Relaxed structures: BaSnO3/BaSn0.5Ge0.5O3 on PbHf0.25Sn0.75O3(001)

Each layer is strained to the substrate's lattice, and an alloy is one ordered cell. In a superlattice, the layers' middles were held while the interfaces relaxed.

Bulk BaSnO3, strained in its (001) plane, started from a⁻a⁻c⁻ tilts (BaSnO3), relaxed in r2SCAN:
{"group": "C2/c", "cell": {"a": 10.132, "b": 5.773, "c": 5.773, "beta": 124.74}, "sites": [["Ba", "4e", 0, 0.2501, 0.25], ["O", "4e", 0, 0.2502, 0.75], ["O", "8f", 0.2499, 0.0004, 0.7495], ["Sn", "4c", 0.25, 0.25, 0]]}

A superlattice of the two layers (24 Ba, 5 Ge, 72 O and 19 Sn atoms), relaxed in r2SCAN:
120
Lattice="5.773 0 0 0 5.773 0 -0.0001 0 48.8876" pbc="T T T"
Ba 2.888 0 2.011
Ba 0.001 2.887 2.012
O 2.886 2.887 1.982
O 0.008 0 2.073
Ge 0.002 0 3.974
O 1.395 1.394 3.982
O 4.381 1.393 3.979
Sn 2.887 2.886 4.004
O 1.395 4.379 3.982
O 4.381 4.38 3.979
O 0.001 0 5.877
Ba 2.887 0 5.963
Ba 0.001 2.886 5.963
O 2.889 2.886 6.052
Sn 0 0 7.937
O 1.49 1.49 7.937
O 4.283 1.49 7.937
Ge 2.886 2.886 7.937
O 1.49 4.283 7.937
O 4.283 4.283 7.937
O 2.887 2.887 9.834
Ba 2.886 0 9.922
Ba 0 2.887 9.922
O 0 0 10.009
Ge 0 0 11.906
O 1.397 1.397 11.906
O 4.376 1.397 11.906
Sn 2.886 2.886 11.906
O 1.397 4.376 11.906
O 4.376 4.376 11.906
O 0 0 13.803
Ba 2.886 0 13.89
Ba 0 2.886 13.89
O 2.886 2.886 13.978
Sn 0 0 15.88
O 1.491 1.491 15.877
O 4.282 1.491 15.877
Ge 2.886 2.886 15.872
O 1.491 4.282 15.877
O 4.282 4.282 15.877
O 2.886 2.887 17.775
O 0 0 17.948
Ba 2.886 0 17.863
Ba -0.001 2.887 17.863
Sn 2.886 2.886 19.832
Ge 5.772 0 19.866
O 1.392 1.393 19.859
O 4.38 1.392 19.858
O 1.392 4.381 19.859
O 4.38 4.381 19.858
Ba 2.886 0 21.835
O 5.772 0 21.774
Ba 5.772 2.886 21.835
O 2.886 2.886 21.864
Sn 5.772 0 23.904
O 1.44 1.441 23.923
O 4.331 1.441 23.924
Sn 2.885 2.886 23.93
O 1.44 4.332 23.923
O 4.331 4.332 23.924
O 0 0 25.995
Ba 2.886 0 25.997
O 2.885 2.886 25.999
Ba 5.772 2.886 25.997
Sn 5.772 0 28.073
O 1.443 1.444 28.078
O 4.328 1.444 28.077
Sn 2.886 2.886 28.08
O 1.443 4.329 28.078
O 4.328 4.329 28.077
Ba 2.886 0 30.156
O 5.772 0 30.155
Ba 0 2.887 30.156
O 2.887 2.887 30.157
Sn 0 0 32.235
O 1.443 1.443 32.235
O 4.33 1.443 32.236
Sn 2.886 2.886 32.235
O 1.443 4.33 32.235
O 4.33 4.33 32.236
O 0.001 0 34.317
Ba 2.886 0 34.317
Ba 0 2.886 34.317
O 2.885 2.886 34.317
Sn 0 0 36.398
O 1.443 1.443 36.399
O 4.33 1.443 36.398
Sn 2.886 2.886 36.398
O 1.443 4.33 36.399
O 4.33 4.33 36.398
Ba 2.886 0 38.48
O 5.772 0 38.48
Ba 0 2.887 38.48
O 2.887 2.887 38.48
Sn 0.001 0 40.55
O 1.444 1.443 40.547
O 4.331 1.443 40.55
Sn 2.888 2.886 40.547
O 1.444 4.33 40.547
O 4.331 4.33 40.55
O 0.006 0 42.62
Ba 2.888 0 42.618
Ba 0.002 2.886 42.618
O 2.885 2.886 42.616
Sn 0.003 0 44.693
O 1.447 1.444 44.69
O 4.332 1.444 44.684
Sn 2.889 2.886 44.683
O 1.447 4.329 44.69
O 4.332 4.329 44.684
O 0 0 46.761
Ba 2.889 0 46.757
Ba 0.002 2.887 46.757
O 2.896 2.887 46.755
Sn 0.004 0 48.842
O 1.447 1.439 48.819
O 4.339 1.442 48.826
Sn 2.891 2.886 48.812
O 1.447 4.334 48.819
O 4.339 4.331 48.826
